Relaxed structures: Cmcm ScGe(001) on Cmcm YGe3(010)

3 cells of ScGe(001) on 4 of YGe3(010), with [1-10] along [101]; the film is strained by +4.8% and −2.0% in the plane and −0.9% along its normal. The learned potential PET-MAD placed the film on the substrate, for up to three pairs of terminations. DFT then relaxed up to 6 Å on each side of the interface, with the rest of the substrate held and the rest of the film rigid, and the same atoms of each slab alone.

The interface (69 Ge, 21 Sc and 16 Y atoms), relaxed in r2SCAN+rVV10:
106
Lattice="3.8862 3.9983 0 -7.7725 7.9966 0 0 0 46.08" pbc="T T F"
Ge 0.972 1.987 6.923
Ge -0.944 4.003 6.944
Ge 2.942 4.003 6.944
Ge -2.914 5.985 6.923
Ge 0.972 5.985 6.923
Ge -4.83 8.002 6.944
Ge -0.944 8.002 6.944
Ge -2.914 9.983 6.923
Y -0.972 1.996 9.39
Y -4.859 5.995 9.39
Y -0.972 5.995 9.39
Y -4.859 9.993 9.39
Ge -2.915 3.995 10.265
Ge 0.971 3.995 10.265
Ge -6.801 7.993 10.265
Ge -2.915 7.993 10.265
Ge -0.972 3.998 11.875
Ge 2.915 3.998 11.875
Ge -4.858 7.997 11.875
Ge -0.972 7.997 11.875
Y 0.972 1.999 12.839
Y -2.915 5.997 12.839
Y 0.972 5.997 12.839
Y -2.915 9.996 12.839
Ge -0.972 1.999 15.126
Ge -2.915 3.998 15.081
Ge 0.972 3.998 15.081
Ge -4.858 5.997 15.126
Ge -0.972 5.997 15.126
Ge -6.801 7.997 15.081
Ge -2.915 7.997 15.081
Ge -4.858 9.996 15.126
Ge -2.915 3.998 17.55
Ge 0.972 3.998 17.55
Ge -6.801 7.997 17.55
Ge -2.915 7.997 17.55
Ge -0.972 1.999 17.595
Ge -4.858 5.997 17.595
Ge -0.972 5.997 17.595
Ge -4.858 9.996 17.595
Y -0.972 3.998 19.837
Y 2.915 3.998 19.837
Y -4.858 7.997 19.837
Y -0.972 7.997 19.837
Ge 0.972 1.999 20.801
Ge -2.915 5.998 20.801
Ge 0.972 5.997 20.801
Ge -2.915 9.996 20.801
Ge -0.954 1.975 22.4
Ge -4.86 6.011 22.38
Ge -0.971 6.005 22.386
Ge -4.865 10.012 22.402
Y -2.904 3.995 23.289
Y -2.937 8.035 23.262
Y 0.976 3.992 23.396
Y -6.772 7.982 23.44
Ge -3.004 6.015 25.346
Ge 0.976 6.157 25.555
Ge -2.954 9.899 25.648
Ge 0.826 2.036 25.679
Ge -1.012 4.202 25.723
Ge -1.096 7.843 25.73
Ge 2.764 4.066 25.827
Ge -4.726 7.947 25.825
Sc -6.805 7.949 27.735
Ge 2.064 2.598 27.926
Sc -3.033 6.588 27.947
Ge -1.884 9.152 27.873
Ge -1.871 3.822 28.004
Sc 0.889 5.171 28.01
Ge 2.8 4.258 29.824
Ge -1.162 5.551 29.801
Ge -5.081 6.895 29.786
Sc -0.094 8.071 29.798
Sc -3.97 9.415 29.775
Sc -0.043 2.758 29.865
Ge 2.066 2.566 31.669
Ge -1.859 3.886 31.685
Sc 0.971 5.343 31.689
Sc -2.95 6.667 31.665
Sc -6.798 8.015 31.676
Ge -1.852 9.227 31.656
Sc -0.057 2.803 33.545
Sc -3.943 4.136 33.545
Ge 2.753 4.254 33.545
Ge -1.134 5.586 33.545
Ge -5.02 6.919 33.545
Sc -3.943 9.467 33.545
Ge 2.059 2.591 35.396
Ge -1.827 3.924 35.396
Sc 0.976 5.382 35.384
Sc -2.911 6.715 35.384
Sc -6.797 8.047 35.384
Ge -1.827 9.255 35.396
Sc -0.024 2.867 37.307
Sc -3.911 4.2 37.307
Ge 2.757 4.291 37.264
Ge -1.129 5.624 37.264
Ge -5.016 6.957 37.264
Sc -3.911 9.531 37.307
Sc 0.964 5.37 39.064
Sc -2.922 6.703 39.064
Sc -6.808 8.036 39.064
Ge 2.179 2.845 39.249
Ge -1.707 4.178 39.249
Ge -1.707 9.509 39.249

The strained slab of Cmcm ScGe(001) alone (21 Ge and 21 Sc atoms), relaxed in r2SCAN+rVV10:
42
Lattice="3.8862 3.9983 0 -7.7725 7.9966 0 0 0 25.6" pbc="T T F"
Ge 2.205 2.843 7.048
Ge -1.682 4.176 7.048
Ge -1.682 9.507 7.048
Sc 0.975 5.379 7.252
Sc -2.911 6.711 7.252
Sc -6.797 8.044 7.252
Sc -0.013 2.849 9.018
Sc -3.899 4.182 9.018
Ge 2.76 4.266 9.045
Ge -1.126 5.599 9.045
Ge -5.012 6.932 9.045
Sc -3.899 9.513 9.018
Ge 2.066 2.579 10.93
Ge -1.821 3.912 10.93
Sc 0.988 5.379 10.933
Sc -2.898 6.712 10.933
Sc -6.784 8.044 10.933
Ge -1.821 9.243 10.93
Sc -0.041 2.813 12.799
Sc -3.927 4.145 12.799
Ge 2.768 4.263 12.799
Ge -1.118 5.596 12.799
Ge -5.004 6.928 12.799
Sc -3.927 9.476 12.799
Ge 2.075 2.601 14.65
Ge -1.812 3.933 14.65
Sc 0.991 5.391 14.638
Sc -2.895 6.724 14.638
Sc -6.781 8.057 14.638
Ge -1.812 9.265 14.65
Ge 2.772 4.3 16.518
Ge -1.114 5.633 16.518
Ge -5 6.966 16.518
Sc -0.009 2.877 16.561
Sc -3.895 4.21 16.561
Sc -3.895 9.541 16.561
Sc 0.98 5.38 18.317
Sc -2.907 6.713 18.317
Sc -6.793 8.045 18.317
Ge 2.195 2.855 18.503
Ge -1.692 4.187 18.503
Ge -1.692 9.518 18.503

The interface (69 Ge, 21 Sc and 16 Y atoms), relaxed in r2SCAN+rVV10:
106
Lattice="3.8862 3.9983 0 -7.7725 7.9966 0 0 0 46.08" pbc="T T F"
Ge 0.968 1.999 6.916
Ge -0.97 3.998 6.946
Ge 2.916 3.998 6.946
Ge -2.919 5.997 6.916
Ge 0.968 5.997 6.916
Ge -4.856 7.997 6.946
Ge -0.97 7.997 6.946
Ge -2.919 9.995 6.916
Ge 0.975 2.006 9.402
Ge -0.981 3.996 9.449
Ge 2.905 3.996 9.449
Ge -2.911 6.005 9.402
Ge 0.975 6.005 9.402
Ge -4.867 7.995 9.449
Ge -0.981 7.995 9.449
Ge -2.911 10.003 9.402
Y -0.972 1.999 11.711
Y -4.858 5.997 11.711
Y -0.972 5.997 11.711
Y -4.858 9.996 11.711
Ge -2.915 3.998 12.675
Ge 0.972 3.998 12.675
Ge -6.801 7.997 12.675
Ge -2.915 7.997 12.675
Ge -0.972 3.998 14.272
Ge 2.915 3.998 14.272
Ge -4.858 7.997 14.272
Ge -0.972 7.997 14.272
Y 0.972 1.999 15.235
Y -2.915 5.997 15.235
Y 0.972 5.997 15.235
Y -2.915 9.996 15.235
Ge -0.972 1.999 17.523
Ge -2.915 3.998 17.477
Ge 0.972 3.998 17.477
Ge -4.858 5.997 17.523
Ge -0.972 5.997 17.523
Ge -6.801 7.997 17.477
Ge -2.915 7.997 17.477
Ge -4.858 9.996 17.523
Ge -2.915 3.998 19.946
Ge 0.972 3.998 19.946
Ge -6.801 7.997 19.946
Ge -2.915 7.997 19.946
Ge -0.972 1.999 19.991
Ge -4.858 5.997 19.991
Ge -0.972 5.997 19.991
Ge -4.858 9.996 19.991
Y -1.014 4.02 22.247
Y 2.892 3.989 22.2
Y -4.811 7.995 22.209
Y -0.941 8.016 22.258
Ge 0.931 1.974 23.026
Ge 0.925 6.008 23.221
Ge -2.816 10.011 23.192
Ge -2.885 6.065 23.341
Ge -4.853 9.928 24.608
Ge -1.013 1.947 24.781
Ge -4.765 6.136 24.99
Ge -0.954 6.056 24.977
Y 0.987 3.878 25.427
Y -6.884 8.014 25.409
Y -2.795 3.966 25.688
Y -2.787 8.216 25.797
Ge -4.222 10.248 27.573
Ge -0.304 3.468 27.918
Ge -4.266 4.619 28.001
Sc -1.296 6.046 27.968
Sc -5.197 7.245 27.986
Sc 2.558 4.907 28.098
Sc 1.517 2.169 29.659
Ge -7.335 7.579 29.724
Sc -2.479 8.809 29.743
Sc -2.404 3.501 29.808
Ge 0.408 4.924 29.838
Ge -3.453 6.246 29.8
Sc 2.523 4.665 31.645
Sc -5.286 7.347 31.642
Ge -4.215 9.885 31.631
Ge -0.294 3.219 31.664
Ge -4.209 4.594 31.669
Sc -1.389 6.026 31.684
Sc 1.466 2.12 33.524
Sc -2.421 3.453 33.524
Ge 0.389 4.903 33.524
Ge -3.497 6.236 33.524
Sc -2.42 8.784 33.524
Ge -3.497 11.567 33.524
Ge -0.305 3.241 35.375
Ge -4.191 4.574 35.375
Sc 2.498 4.699 35.363
Sc -1.388 6.032 35.363
Sc -5.274 7.364 35.363
Ge -4.191 9.905 35.375
Ge 0.393 4.941 37.243
Ge -3.493 6.273 37.243
Ge -7.379 7.606 37.243
Sc 1.498 2.184 37.286
Sc -2.388 3.517 37.286
Sc -2.388 8.848 37.286
Sc 2.487 4.687 39.043
Sc -1.4 6.02 39.043
Sc -5.286 7.353 39.043
Ge -0.185 3.495 39.228
Ge -4.071 4.828 39.228
Ge -4.071 10.159 39.228

The interface (69 Ge, 21 Sc and 16 Y atoms), relaxed in r2SCAN+rVV10:
106
Lattice="3.8862 3.9983 0 -7.7725 7.9966 0 0 0 46.08" pbc="T T F"
Y -0.974 4.001 7.075
Y 2.913 4.001 7.075
Y -4.86 8 7.075
Y -0.974 8 7.075
Ge 0.97 2 7.593
Ge -2.916 5.998 7.593
Ge 0.97 5.998 7.593
Ge -2.916 9.996 7.593
Ge -0.97 1.999 9.308
Ge -4.857 5.997 9.308
Ge -0.97 5.997 9.308
Ge -4.857 9.996 9.308
Y -2.914 3.997 10.294
Y 0.972 3.997 10.294
Y -6.8 7.995 10.294
Y -2.914 7.995 10.294
Ge 0.972 1.999 12.51
Ge -2.915 5.997 12.51
Ge 0.972 5.997 12.51
Ge -2.915 9.996 12.51
Ge -0.972 3.998 12.556
Ge 2.915 3.998 12.556
Ge -4.858 7.997 12.556
Ge -0.972 7.997 12.556
Ge 0.972 1.999 14.979
Ge -0.972 3.998 15.024
Ge 2.915 3.998 15.024
Ge -2.915 5.997 14.979
Ge 0.972 5.997 14.979
Ge -4.858 7.997 15.024
Ge -0.972 7.997 15.024
Ge -2.915 9.996 14.979
Y -0.972 1.999 17.267
Y -4.858 5.997 17.267
Y -0.972 5.997 17.267
Y -4.858 9.996 17.267
Ge -2.915 3.998 18.23
Ge 0.972 3.998 18.23
Ge -6.801 7.997 18.23
Ge -2.915 7.997 18.23
Ge -0.972 3.998 19.827
Ge 2.915 3.998 19.827
Ge -4.858 7.997 19.827
Ge -0.972 7.997 19.827
Y 0.972 1.999 20.791
Y -2.915 5.997 20.791
Y 0.972 5.997 20.791
Y -2.915 9.996 20.791
Ge 0.977 4.029 22.903
Ge -2.962 3.962 22.968
Ge -6.797 7.941 23.031
Ge -0.96 2.08 23.074
Ge -1.05 5.873 23.072
Ge -2.835 8.026 23.105
Ge -4.818 5.995 23.16
Ge -4.859 9.861 23.167
Ge 1.08 4.208 25.287
Ge -3.218 3.761 25.398
Ge -6.863 7.966 25.524
Ge -0.542 2.004 25.581
Ge -0.973 5.776 25.601
Ge -3.121 8.084 25.632
Ge -4.698 6.136 25.683
Ge -4.885 10.16 25.726
Sc -2.842 10.171 27.637
Ge -1.814 2.27 27.728
Sc -2.904 5.038 27.703
Sc 1.055 3.54 27.794
Ge -1.665 7.524 27.778
Ge -5.658 8.868 27.866
Ge -1.045 3.912 29.576
Ge -4.943 5.27 29.638
Sc 0.053 6.445 29.634
Ge -4.866 10.592 29.644
Sc 0.029 1.116 29.689
Sc -3.825 7.766 29.678
Ge -1.739 2.253 31.499
Sc 1.078 3.702 31.508
Sc -2.809 5.032 31.505
Ge -1.707 7.588 31.494
Ge -5.606 8.927 31.495
Sc -2.791 10.381 31.526
Sc 0.073 1.18 33.376
Ge -1.004 3.963 33.376
Ge -4.891 5.296 33.376
Sc 0.072 6.511 33.376
Sc -3.814 7.844 33.376
Ge -4.891 10.627 33.376
Ge -1.698 2.301 35.226
Sc 1.105 3.759 35.214
Sc -2.781 5.092 35.214
Ge -1.698 7.632 35.226
Ge -5.584 8.965 35.226
Sc -2.781 10.423 35.214
Sc 0.105 1.244 37.137
Ge -1 4.001 37.095
Ge -4.886 5.333 37.095
Sc 0.105 6.575 37.137
Sc -3.781 7.908 37.137
Ge -4.886 10.664 37.095
Sc 1.093 3.747 38.894
Sc -2.793 5.08 38.894
Sc -2.793 10.411 38.894
Ge -1.578 2.555 39.079
Ge -1.578 7.886 39.079
Ge -5.464 9.219 39.079
